Relaxed structures from a DFT study of Cl on S's site in free-standing monolayer PdS2 (pentagonal)

They can include metastable forms and reference structures, such as a clean host or a free molecule. Learned potentials proposed many of the starting structures, and made any amorphous part.

A slab (ClPd24S47, net moment 1 μB), relaxed in HSE06:
72
Lattice="16.2796 11.0471 0 -16.2796 11.0471 0 0 0 17" pbc="T T F"
S -1.268 1.34 7.425
S -2.765 4.034 7.559
S -1.144 6.774 7.634
S 4.276 6.738 7.724
S -6.587 6.765 7.672
S -8.176 9.52 7.723
S -2.734 9.537 7.668
S 2.704 9.506 7.706
S -6.589 12.289 7.724
S -1.139 12.292 7.711
S 4.29 12.269 7.736
S 9.722 12.265 7.736
S -8.164 15.038 7.745
S 8.112 15.032 7.713
S 2.673 3.962 7.756
S 9.717 6.765 7.766
S 8.142 9.508 7.751
S -12.074 12.242 7.829
S 2.704 15.029 7.769
S -2.715 15.068 7.765
S 4.284 17.787 7.824
S 13.651 9.509 7.883
S -1.095 17.839 7.89
S -13.612 9.475 7.967
Pd -0.634 3.391 8.192
Pd 2.116 6.132 8.333
Pd -3.298 6.168 8.253
Pd -6.013 8.915 8.312
Pd -0.587 8.914 8.297
Pd -3.294 11.681 8.325
Pd 13.013 11.703 8.309
Pd 10.274 14.438 8.303
Pd 4.816 3.363 8.4
Pd -8.715 6.138 8.358
Pd 7.56 6.14 8.375
Pd 4.849 8.893 8.352
Pd 10.294 8.916 8.398
Pd -8.736 11.671 8.369
Pd 2.137 11.654 8.351
Pd 7.571 11.659 8.37
Pd -6.009 14.435 8.366
Pd -0.575 14.427 8.393
Pd 4.856 14.414 8.386
Pd -3.272 17.212 8.437
Pd -11.43 8.885 8.464
Pd 2.154 17.156 8.488
Pd -14.143 11.643 8.593
Pd -0.532 19.897 8.677
S -3.839 2.814 8.864
S -5.434 5.547 8.907
S -0.051 5.532 8.903
S -3.858 8.309 8.921
S 1.553 8.287 8.945
S 1.485 2.781 9
S 5.403 5.522 8.986
S -9.26 8.289 9.01
S 6.996 8.292 9
S 5.418 11.043 8.988
S -5.442 11.06 8.956
S -0.021 11.053 8.96
S 10.867 11.077 9.013
S -9.296 13.819 9.004
S -3.858 13.824 8.988
S 1.574 13.793 9.01
S 7.011 13.811 8.995
S -5.433 16.583 9.012
S 5.439 16.556 9.041
S -10.87 11.051 9.053
S 0.001 16.547 9.107
S -3.851 19.361 9.078
S 1.623 19.26 9.256
Cl 0.098 21.99 9.575

A slab (ClPd24S47, net moment 1 μB), relaxed in HSE06:
72
Lattice="16.2796 11.0471 0 -16.2796 11.0471 0 0 0 17" pbc="T T F"
S -1.268 1.337 7.422
S -2.768 4.035 7.55
S -1.147 6.777 7.627
S 2.674 3.962 7.748
S 4.277 6.741 7.725
S -6.591 6.766 7.677
S -8.179 9.521 7.733
S -2.736 9.54 7.674
S 2.705 9.51 7.711
S -6.591 12.29 7.736
S -1.142 12.295 7.725
S 9.718 12.265 7.739
S 8.107 15.033 7.723
S 9.716 6.765 7.779
S 8.139 9.508 7.761
S -12.074 12.241 7.83
S 4.289 12.271 7.752
S -8.165 15.039 7.755
S 2.703 15.029 7.787
S -2.717 15.068 7.782
S 4.283 17.787 7.841
S 13.648 9.508 7.888
S -1.097 17.839 7.902
S -13.612 9.475 7.976
Pd -0.637 3.391 8.181
Pd -3.3 6.169 8.249
Pd 2.115 6.133 8.325
Pd -6.016 8.915 8.319
Pd -0.589 8.914 8.298
Pd -3.296 11.682 8.337
Pd 13.011 11.703 8.305
Pd 10.271 14.438 8.304
Pd 4.814 3.363 8.4
Pd -8.716 6.139 8.37
Pd 7.558 6.141 8.385
Pd 4.848 8.894 8.361
Pd 10.292 8.917 8.408
Pd -8.738 11.672 8.379
Pd 2.135 11.655 8.363
Pd 7.569 11.659 8.38
Pd -6.011 14.436 8.38
Pd -0.577 14.428 8.409
Pd 4.855 14.415 8.405
Pd -11.431 8.886 8.476
Pd -3.274 17.212 8.45
Pd 2.153 17.157 8.503
Pd -14.145 11.645 8.592
Pd -0.534 19.9 8.683
S -3.839 2.815 8.857
S -5.435 5.547 8.907
S -0.052 5.532 8.89
S -3.86 8.308 8.924
S 1.551 8.285 8.943
S 1.483 2.784 8.991
S 5.399 5.522 8.989
S -9.26 8.291 9.023
S 6.994 8.292 9.011
S 5.416 11.043 9.002
S -5.445 11.059 8.966
S -0.022 11.051 8.969
S 10.867 11.079 9.015
S -9.3 13.82 9.012
S -3.861 13.824 9.003
S 1.572 13.794 9.026
S 7.011 13.811 9.009
S -5.435 16.584 9.026
S -10.873 11.053 9.061
S -0.001 16.55 9.122
S 5.439 16.558 9.059
S -3.853 19.363 9.087
S 1.62 19.263 9.266
Cl 0.096 21.995 9.578

A slab (ClPd24S47, charge -1), relaxed in HSE06:
72
Lattice="16.2796 11.0471 0 -16.2796 11.0471 0 0 0 17" pbc="T T F"
S -1.344 1.368 7.216
S -2.773 4.031 7.462
S -1.132 6.777 7.59
S -2.74 9.546 7.649
S 4.275 6.733 7.709
S -6.592 6.766 7.664
S 9.715 6.771 7.737
S -8.184 9.518 7.735
S 2.701 9.505 7.705
S 8.146 9.515 7.746
S 9.715 12.248 7.733
S -6.597 12.292 7.726
S -1.138 12.3 7.709
S -8.167 15.037 7.738
S 8.098 15.034 7.702
S 2.657 3.94 7.758
S -12.103 12.237 7.835
S 4.287 12.267 7.752
S 2.704 15.029 7.792
S -2.704 15.083 7.756
S 13.724 9.563 7.893
S 4.281 17.787 7.878
S -1.08 17.876 7.918
S -13.613 9.451 8.037
Pd -0.663 3.395 8.091
Pd -3.291 6.161 8.194
Pd 2.109 6.122 8.313
Pd -6.014 8.917 8.302
Pd -0.595 8.914 8.271
Pd 4.846 8.888 8.346
Pd -3.293 11.689 8.311
Pd 12.997 11.723 8.261
Pd 10.27 14.43 8.258
Pd 4.8 3.358 8.403
Pd -8.712 6.137 8.371
Pd 7.559 6.139 8.358
Pd 10.305 8.925 8.375
Pd -8.743 11.672 8.372
Pd 2.132 11.652 8.358
Pd 7.566 11.659 8.371
Pd -6.008 14.442 8.353
Pd -0.574 14.433 8.397
Pd 4.855 14.409 8.408
Pd -3.261 17.233 8.415
Pd -11.427 8.882 8.509
Pd 2.154 17.149 8.536
Pd -14.164 11.625 8.623
S -3.831 2.833 8.793
Pd -0.501 19.915 8.76
S -5.413 5.528 8.857
S -0.057 5.522 8.859
S -3.859 8.305 8.892
S 1.537 8.272 8.921
S -5.438 11.06 8.943
S 1.419 2.75 8.952
S 5.4 5.52 8.973
S -9.249 8.289 9.036
S 6.997 8.289 8.985
S 5.414 11.034 8.996
S -0.027 11.05 8.954
S 10.867 11.075 9.019
S -9.303 13.819 8.998
S -3.856 13.835 8.97
S 1.569 13.789 9.021
S 7.015 13.811 8.997
S -5.426 16.596 8.977
S -3.825 19.39 9.031
S -10.881 11.059 9.061
S 5.449 16.546 9.072
S -0.008 16.551 9.126
S 1.641 19.239 9.343
Cl 0.178 21.939 9.784

A slab (ClPd24S47, charge +1), relaxed in rev-vdW-DF2:
72
Lattice="16.3053 11.1023 0 -16.3053 11.1023 0 0 0 17" pbc="T T F"
S -2.759 4.03 7.714
S -6.584 6.798 7.742
S -1.16 6.8 7.685
S 4.299 6.783 7.702
S -2.749 9.577 7.719
S 2.704 9.568 7.68
S 8.134 9.557 7.709
S 4.298 12.345 7.712
S -1.149 12.351 7.731
S 9.727 12.354 7.719
S 8.126 15.12 7.745
S -1.188 1.285 7.783
S 2.7 3.999 7.753
S 9.733 6.786 7.753
S 13.585 9.529 7.845
S -8.184 9.57 7.777
S -6.589 12.34 7.768
S -8.18 15.108 7.76
S -2.741 15.127 7.781
S 2.698 15.117 7.766
S 4.304 17.882 7.807
S -13.622 9.559 7.913
S -12.038 12.314 7.876
S -1.117 17.898 7.866
Pd 2.136 6.176 8.346
Pd -0.585 8.953 8.347
Pd -0.599 3.384 8.389
Pd 4.847 3.39 8.446
Pd -8.731 6.171 8.423
Pd -3.305 6.185 8.382
Pd 7.572 6.172 8.395
Pd 4.856 8.947 8.354
Pd 10.285 8.949 8.402
Pd -6.02 8.954 8.408
Pd -8.741 11.729 8.449
Pd -3.302 11.732 8.401
Pd 2.14 11.72 8.362
Pd 7.575 11.719 8.37
Pd 13.022 11.738 8.416
Pd -6.021 14.498 8.419
Pd -0.583 14.498 8.424
Pd 4.857 14.493 8.408
Pd 10.285 14.511 8.394
Pd -11.449 8.934 8.492
Pd -3.293 17.281 8.473
Pd 2.154 17.257 8.486
Pd -14.139 11.736 8.592
Pd -0.577 19.999 8.586
S -3.868 2.797 9.034
S -0.025 5.573 8.985
S 5.41 5.565 9.04
S -3.856 8.343 9.041
S 1.579 8.339 8.99
S 7.01 8.338 9.031
S -0.017 11.103 9.02
S 5.415 11.102 9.018
S 10.842 11.117 9.029
S 1.584 2.841 9.128
S -5.462 5.573 9.056
S -9.281 8.325 9.101
S -5.456 11.111 9.073
S -9.29 13.895 9.099
S -3.864 13.884 9.081
S 1.579 13.864 9.06
S 7.014 13.87 9.051
S -0.001 16.63 9.146
S 5.429 16.64 9.101
S -5.461 16.657 9.076
S -3.89 19.434 9.137
S -10.874 11.092 9.16
S 1.602 19.387 9.22
Cl 16.289 11.09 9.32

A slab (ClPd24S47, net moment 1 μB), relaxed in rev-vdW-DF2:
72
Lattice="16.3053 11.1023 0 -16.3053 11.1023 0 0 0 17" pbc="T T F"
S -1.243 1.328 7.383
S -2.78 4.064 7.486
S -6.597 6.804 7.627
S -1.148 6.817 7.565
S -2.747 9.592 7.619
S 2.704 9.56 7.644
S 2.669 3.982 7.694
S 4.286 6.775 7.656
S 9.736 6.801 7.705
S -8.196 9.571 7.678
S 8.151 9.56 7.683
S 4.3 12.337 7.684
S 9.74 12.335 7.668
S -6.599 12.354 7.679
S -1.14 12.36 7.669
S -8.183 15.115 7.689
S -2.721 15.149 7.725
S 2.702 15.108 7.731
S 8.119 15.114 7.665
S 13.686 9.562 7.839
S -12.103 12.305 7.782
S 4.291 17.879 7.781
S -13.649 9.525 7.931
S -1.088 17.934 7.862
Pd -0.64 3.401 8.135
Pd -3.305 6.201 8.222
Pd -8.73 6.17 8.34
Pd 2.117 6.163 8.288
Pd 7.57 6.171 8.338
Pd 4.856 8.937 8.314
Pd -6.026 8.96 8.294
Pd -0.591 8.959 8.264
Pd -8.756 11.729 8.346
Pd -3.302 11.741 8.308
Pd 2.139 11.712 8.326
Pd 7.584 11.717 8.334
Pd 13.049 11.762 8.275
Pd -6.022 14.508 8.343
Pd 10.291 14.51 8.272
Pd 4.816 3.378 8.37
Pd -11.454 8.93 8.446
Pd 10.311 8.961 8.354
Pd -0.576 14.499 8.383
Pd 4.863 14.485 8.368
Pd -3.275 17.299 8.418
Pd 2.157 17.24 8.481
Pd -14.177 11.704 8.568
Pd -0.53 19.996 8.677
S -3.835 2.826 8.847
S -5.445 5.57 8.91
S -0.059 5.553 8.872
S -3.862 8.346 8.925
S 1.557 8.322 8.93
S 1.475 2.796 8.99
S 5.404 5.547 8.974
S -9.274 8.328 9.018
S 7.011 8.33 8.986
S -5.458 11.112 8.965
S -0.025 11.101 8.962
S 5.424 11.092 8.981
S 10.887 11.13 8.986
S -9.313 13.885 9.002
S -3.865 13.89 8.997
S 1.582 13.854 9.023
S 7.027 13.873 8.996
S -5.448 16.665 9.008
S -10.895 11.103 9.059
S -0.002 16.621 9.131
S 5.443 16.635 9.051
S -3.857 19.458 9.073
S 1.633 19.349 9.28
Cl 0.094 22.094 9.617

A slab (ClPd24S47, charge -1), relaxed in rev-vdW-DF2:
72
Lattice="16.3053 11.1023 0 -16.3053 11.1023 0 0 0 17" pbc="T T F"
S -1.329 1.353 7.201
S -2.779 4.033 7.41
S -1.132 6.808 7.487
S -2.746 9.597 7.531
S -6.6 6.798 7.586
S 4.285 6.771 7.647
S -8.206 9.568 7.638
S 2.707 9.557 7.629
S -6.609 12.361 7.624
S -1.13 12.371 7.609
S 2.655 3.965 7.697
S 9.735 6.816 7.686
S 8.16 9.569 7.708
S 4.303 12.334 7.692
S 9.742 12.315 7.705
S -8.186 15.123 7.665
S 2.706 15.11 7.732
S 8.113 15.107 7.651
S -2.706 15.171 7.674
S -12.134 12.303 7.772
S 4.285 17.878 7.808
S 13.75 9.623 7.859
S -1.072 17.974 7.878
S -13.654 9.504 7.98
Pd -0.652 3.402 8.066
Pd -3.296 6.188 8.133
Pd -6.025 8.962 8.226
Pd -0.597 8.957 8.192
Pd -3.296 11.748 8.224
Pd 10.29 14.503 8.248
Pd -8.726 6.167 8.325
Pd 2.11 6.154 8.269
Pd 7.571 6.172 8.327
Pd 4.854 8.932 8.313
Pd -8.76 11.729 8.305
Pd 2.136 11.709 8.307
Pd 13.022 11.777 8.273
Pd -6.018 14.515 8.292
Pd -0.573 14.505 8.346
Pd 4.805 3.375 8.364
Pd 10.326 8.969 8.362
Pd 7.58 11.718 8.358
Pd 4.864 14.482 8.376
Pd -3.262 17.317 8.381
Pd -11.45 8.926 8.458
Pd 2.156 17.233 8.508
Pd -14.194 11.689 8.589
Pd -0.503 20.014 8.748
S -3.824 2.845 8.822
S -0.072 5.543 8.822
S -5.421 5.561 8.847
S -3.857 8.346 8.832
S 1.536 8.312 8.892
S -5.448 11.112 8.884
S -0.036 11.097 8.907
S -3.857 13.894 8.923
S 1.417 2.769 8.952
S 5.403 5.542 8.962
S -9.26 8.329 9
S 7.008 8.325 8.989
S -10.898 11.108 9.036
S 5.416 11.085 8.995
S 10.894 11.126 9.043
S 1.574 13.848 9.004
S -9.314 13.88 8.97
S 7.03 13.878 9.001
S -5.435 16.668 8.962
S -3.826 19.478 9.038
S -0.01 16.619 9.129
S 5.455 16.63 9.057
S 1.649 19.33 9.346
Cl 0.172 22.051 9.799
